Relaxed crystal structures

Tm2GaSi (P21/m), relaxed in r2SCAN:
{"group": "P2_1/m", "cell": {"a": 5.654, "b": 3.882, "c": 8.234, "beta": 107.54}, "sites": [["Tm", "2e", 0.2055, 0.25, 0.4276], ["Tm", "2e", 0.7141, 0.25, 0.932], ["Ga", "2e", 0.6327, 0.25, 0.2885], ["Si", "2e", 0.137, 0.25, 0.7892]]}

DyNi2Ga (Pmma), relaxed in r2SCAN:
{"group": "Pmma", "cell": {"a": 4.978, "b": 3.939, "c": 6.47}, "sites": [["Dy", "2e", 0.25, 0, 0.2917], ["Ni", "2b", 0, 0.5, 0], ["Ni", "2e", 0.25, 0, 0.871], ["Ga", "2f", 0.25, 0.5, 0.663]]}

DyNi2Ga (Pnma), relaxed in r2SCAN:
{"group": "Pnma", "cell": {"a": 7.123, "b": 6.439, "c": 5.488}, "sites": [["Dy", "4c", 0.0334, 0.25, 0.1571], ["Ni", "8d", 0.1716, 0.0581, 0.5815], ["Ga", "4c", 0.3772, 0.25, 0.8412]]}

DyNi2Ga (Pna21), relaxed in r2SCAN:
{"group": "Pna2_1", "cell": {"a": 6.802, "b": 5.609, "c": 6.558}, "sites": [["Dy", "4a", -0.0244, 0.138, 0], ["Ni", "4a", 0.1444, 0.6585, 0.1091], ["Ni", "4a", 0.1719, 0.5101, 0.7435], ["Ga", "4a", 0.1488, 0.3666, 0.3794]]}

PtZn2Ga (P63/mmc), relaxed in r2SCAN:
{"group": "P6_3/mmc", "cell": {"a": 4.242, "c": 8.019}, "sites": [["Pt", "2c", "1/3", "2/3", 0.25], ["Zn", "4f", "1/3", "2/3", 0.5755], ["Ga", "2b", 0, 0, 0.25]]}

Sc2RhGa (P4/mmm), relaxed in r2SCAN:
{"group": "P4/mmm", "cell": {"a": 3.277, "c": 6.579}, "sites": [["Sc", "2g", 0, 0, 0.238], ["Rh", "1c", 0.5, 0.5, 0], ["Ga", "1d", 0.5, 0.5, 0.5]]}

Sc2RhGa (Fm-3m), relaxed in r2SCAN:
{"group": "Fm-3m", "cell": {"a": 6.562}, "sites": [["Sc", "8c", 0.25, 0.25, 0.25], ["Rh", "4b", 0.5, 0.5, 0.5], ["Ga", "4a", 0, 0, 0]]}

Ce2PtGa (Amm2), relaxed in r2SCAN:
{"group": "Amm2", "cell": {"a": 4.361, "b": 4.122, "c": 11.084}, "sites": [["Ce", "2a", 0, 0, 0], ["Ce", "2b", 0.5, 0, 0.2847], ["Pt", "2a", 0, 0, 0.7206], ["Ga", "2b", 0.5, 0, 0.573]]}

PtZn2Ga (F-43m), relaxed in r2SCAN:
{"group": "F-43m", "cell": {"a": 6.137}, "sites": [["Pt", "4a", 0, 0, 0], ["Zn", "4b", 0.5, 0.5, 0.5], ["Zn", "4c", 0.25, 0.25, 0.25], ["Ga", "4d", 0.75, 0.75, 0.75]]}
